Relaxed crystal structures

YBe2 (Fd-3m), relaxed in r2SCAN:
{"group": "Fd-3m", "origin": 2, "cell": {"a": 7.148}, "sites": [["Y", "8a", 0.125, 0.125, 0.125], ["Be", "16d", 0.5, 0.5, 0.5]]}

YAl2 (I41/amd), relaxed in r2SCAN:
{"group": "I4_1/amd", "origin": 1, "cell": {"a": 4.224, "c": 15.208}, "sites": [["Y", "4a", 0, 0, 0], ["Al", "8e", 0, 0, 0.4179]]}

YSi2 (P42/mmc), relaxed in r2SCAN:
{"group": "P4_2/mmc", "cell": {"a": 3.997, "c": 14.381}, "sites": [["Y", "2c", 0, 0.5, 0], ["Y", "2e", 0, 0, 0.25], ["Si", "4i", 0, 0.5, 0.4172], ["Si", "4h", 0.5, 0.5, 0.1674]]}
